Relaxed surfaces of Sc4SbTe4 (C2/m)

Miller indices refer to the conventional cell with roughly a = 13.8 Å, b = 4.1 Å, c = 10.2 Å, beta = 120.0°. A slab's termination, or an adsorbate's site, needn't be the most stable one. Unless it was free, the lattice is the bulk crystal's, which may come from another functional.

A (31-2) slab (4 Sb, 16 Sc and 16 Te atoms), relaxed in r2SCAN:
36
Lattice="9.2363 0 0 -0.0498 9.2866 0 0 0 23.7826" pbc="T T F"
Te 3.623 7.581 7.007
Sb 9.145 9.271 7.339
Te 5.545 1.793 7.374
Te 1.79 3.713 7.406
Te 7.474 5.585 7.361
Sc 2.723 0.907 7.659
Sc 8.308 2.749 7.737
Sc 0.984 6.582 7.677
Sc 6.379 8.307 7.686
Sc 9.231 0.018 10.328
Sc 5.516 1.876 10.322
Sc 7.37 5.515 10.345
Sc 1.867 3.667 10.417
Te 4.602 4.624 10.406
Te 2.78 0.897 10.474
Sb 8.301 2.763 10.528
Te 0.947 6.502 10.486
Te 6.388 8.315 10.493
Te 5.508 1.783 13.297
Sb 7.39 5.522 13.254
Te 3.675 7.388 13.308
Te 0.017 9.256 13.29
Sc 8.321 2.77 13.437
Te 1.852 3.661 13.377
Sc 4.588 4.618 13.366
Sc 0.938 6.409 13.461
Sc 6.46 8.266 13.454
Sc 7.383 5.536 16.046
Sc 5.471 1.702 16.105
Sc 3.731 7.378 16.124
Sc 0.026 9.265 16.097
Te 8.217 2.7 16.421
Te 4.664 4.571 16.376
Te 0.91 6.492 16.408
Sb 6.496 8.3 16.444
Te 2.832 0.704 16.776

A (001) slab (2 Sb, 8 Sc and 8 Te atoms), relaxed in r2SCAN:
18
Lattice="4.1386 0 0 -2.0693 6.9068 0 0 0 30.7814" pbc="T T F"
Te 0 6.427 7.396
Sc 0 1.124 8.505
Te 2.069 3.174 9.096
Sc 0 5.123 9.998
Sb 2.069 6.899 11.062
Sc 2.069 1.9 11.84
Te 0 3.819 12.689
Sc 2.069 5.704 13.706
Te 2.069 0.696 14.5
Te 2.069 4.418 16.281
Sc 0 6.316 17.075
Te 0 1.295 18.092
Sc 2.069 3.213 18.942
Sb 0 5.122 19.719
Sc 2.069 6.898 20.783
Te 2.069 1.94 21.685
Sc 0 3.99 22.276
Te 2.069 5.594 23.385

A (201) slab (3 Sb, 12 Sc and 12 Te atoms), relaxed in r2SCAN:
27
Lattice="4.1386 0 0 2.0693 14.9098 0 0 0 26.3377" pbc="T T F"
Te 2.069 11.623 7.464
Te 2.069 7.63 7.877
Sc 4.139 9.775 8.16
Sb 2.069 3.72 8.934
Sc 4.139 5.761 8.887
Sc 4.139 1.849 9.677
Te 4.139 14.608 9.712
Sc 2.069 12.478 10.242
Te 4.139 10.492 10.841
Te 4.139 6.419 11.588
Sc 2.069 4.366 11.879
Te 4.139 2.308 12.458
Sc 2.069 0.173 12.672
Sb 2.069 13.114 13.169
Sc 4.139 11.146 13.666
Te 2.069 9.011 13.88
Sc 4.139 6.953 14.458
Te 2.069 4.9 14.75
Te 2.069 0.827 15.497
Sc 2.069 13.75 16.096
Te 4.139 11.62 16.626
Sc 2.069 9.47 16.66
Sb 4.139 7.599 17.403
Sc 2.069 5.558 17.451
Sc 2.069 1.544 18.178
Te 4.139 3.69 18.46
Te 2.069 14.606 18.874

A (51-3) slab (5 Sb, 20 Sc and 20 Te atoms), relaxed in r2SCAN:
45
Lattice="9.2363 0 0 -0.977 12.4016 0 0 0 25.4837" pbc="T T F"
Te 2.575 0.047 7.332
Te 5.518 10.74 7.747
Sc 8.333 11.352 8.005
Te 3.64 7.221 8.319
Sb -0.048 8.764 8.252
Sc 2.672 9.923 8.284
Sc 6.353 8.095 8.792
Te 7.457 5.41 9.131
Sc 1.035 6.335 9.253
Te 1.808 3.594 9.601
Te 5.549 1.826 10.017
Sc 8.287 2.803 10.048
Sc 2.767 0.875 10.173
Sb 9.207 0.043 10.581
Sc 5.466 11.524 10.609
Te 2.729 10.619 11.011
Sc -0.059 9.697 11.127
Te 6.375 8.788 11.506
Te 0.952 7.021 11.97
Sc 7.367 6.059 12.054
Te 4.599 5.212 12.386
Sc 1.897 4.24 12.556
Sb 8.309 3.38 12.742
Sc 5.485 2.519 12.928
Te 2.783 1.548 13.098
Sc 0.015 0.701 13.429
Te 5.453 12.14 13.514
Te 0.03 10.373 13.978
Sc 6.464 9.464 14.357
Te 3.676 8.542 14.473
Sb 7.411 6.717 14.903
Sc 0.938 7.637 14.874
Sc 4.615 5.885 15.31
Sc 8.331 3.957 15.436
Te 1.833 4.933 15.467
Te 5.574 3.166 15.882
Sc 6.347 0.425 16.231
Te -0.075 1.35 16.352
Sc 0.052 11.066 16.692
Sc 3.733 9.238 17.2
Sb 6.452 10.397 17.232
Te 2.765 11.94 17.164
Sc 7.308 7.809 17.479
Te 0.887 8.421 17.737
Te 4.807 6.712 18.152

A (101) slab (4 Sb, 16 Sc and 16 Te atoms), relaxed in r2SCAN:
36
Lattice="4.1386 0 0 0 20.8819 0 0 0 23.6924" pbc="T T F"
Te 0 12.38 6.996
Te 0 4.277 7.318
Sb 0 8.357 7.32
Te 0 16.384 7.31
Te 0 0.216 7.413
Sc 2.069 6.396 7.72
Sc 2.069 10.366 7.663
Sc 2.069 14.433 7.66
Sc 2.069 2.13 7.761
Sc 0 16.667 10.175
Sc 0 0.074 10.316
Sc 0 4.194 10.349
Sc 0 8.414 10.335
Te 2.069 18.814 10.339
Te 2.069 10.479 10.44
Te 2.069 14.594 10.429
Te 2.069 6.295 10.542
Sb 2.069 2.141 10.566
Sb 0 16.682 13.127
Te 0 12.529 13.151
Te 0 4.23 13.263
Te 0 8.344 13.253
Sc 2.069 14.629 13.343
Te 0 0.009 13.353
Sc 2.069 10.409 13.358
Sc 2.069 18.75 13.376
Sc 2.069 2.156 13.518
Sc 0 16.693 15.931
Sc 0 4.39 16.033
Sc 0 8.457 16.029
Sc 0 12.427 15.972
Te 2.069 18.607 16.28
Te 2.069 2.439 16.382
Sb 2.069 10.466 16.373
Te 2.069 14.547 16.374
Te 2.069 6.443 16.696

A (203) slab (5 Sb, 20 Sc and 20 Te atoms), relaxed in r2SCAN:
45
Lattice="4.1386 0 0 2.0693 27.2986 0 0 0 25.6167" pbc="T T F"
Te 2.069 26.884 7.503
Te 4.139 3.625 7.801
Sc 2.069 1.459 8.043
Sb 4.139 7.675 8.201
Te 4.139 11.699 8.251
Sc 2.069 5.686 8.41
Sc 2.069 9.638 8.737
Te 4.139 15.648 8.97
Sc 2.069 13.673 9.12
Te 4.139 20.357 9.545
Sc 2.069 22.236 10.054
Te 4.139 24.366 10.168
Sc 2.069 26.494 10.389
Sb 2.069 1.204 10.837
Sc 4.139 3.257 10.815
Te 2.069 5.316 11.209
Sc 4.139 7.434 11.207
Te 2.069 9.475 11.512
Sc 4.139 15.611 11.846
Te 2.069 13.527 11.889
Te 2.069 17.737 12.212
Sc 4.139 19.85 12.417
Sb 2.069 21.916 12.808
Sc 4.139 23.981 13.199
Te 2.069 26.094 13.404
Te 4.139 3.006 13.728
Sc 2.069 0.921 13.77
Te 4.139 7.058 14.105
Sc 2.069 9.098 14.41
Te 4.139 11.216 14.408
Sc 2.069 13.275 14.801
Sb 4.139 15.329 14.779
Sc 2.069 17.337 15.228
Te 4.139 19.466 15.449
Sc 2.069 21.595 15.562
Te 4.139 23.474 16.072
Sc 4.139 2.859 16.497
Te 2.069 0.885 16.646
Sc 4.139 6.895 16.88
Sc 4.139 10.847 17.207
Te 2.069 4.834 17.365
Sb 2.069 8.858 17.416
Sc 4.139 15.074 17.574
Te 2.069 12.907 17.816
Te 2.069 16.947 18.114

A (20-1) slab (2 Sb, 8 Sc and 8 Te atoms), relaxed in r2SCAN:
18
Lattice="4.1386 0 0 2.0693 9.0015 0 0 0 27.109" pbc="T T F"
Te 4.139 6.928 7.312
Sc 2.069 0.411 8.556
Te 2.069 3.262 8.605
Sc 2.069 6.178 9.253
Sb 2.069 8.964 10.353
Sc 4.139 2.902 10.711
Te 4.139 5.681 11.331
Sc 4.139 8.46 12.303
Te 2.069 2.418 12.805
Te 2.069 7.959 14.304
Sc 4.139 1.918 14.806
Te 4.139 4.696 15.778
Sc 4.139 7.475 16.398
Sb 2.069 1.413 16.756
Sc 2.069 4.199 17.856
Te 2.069 7.115 18.504
Sc 4.139 0.965 18.553
Te 4.139 3.45 19.797
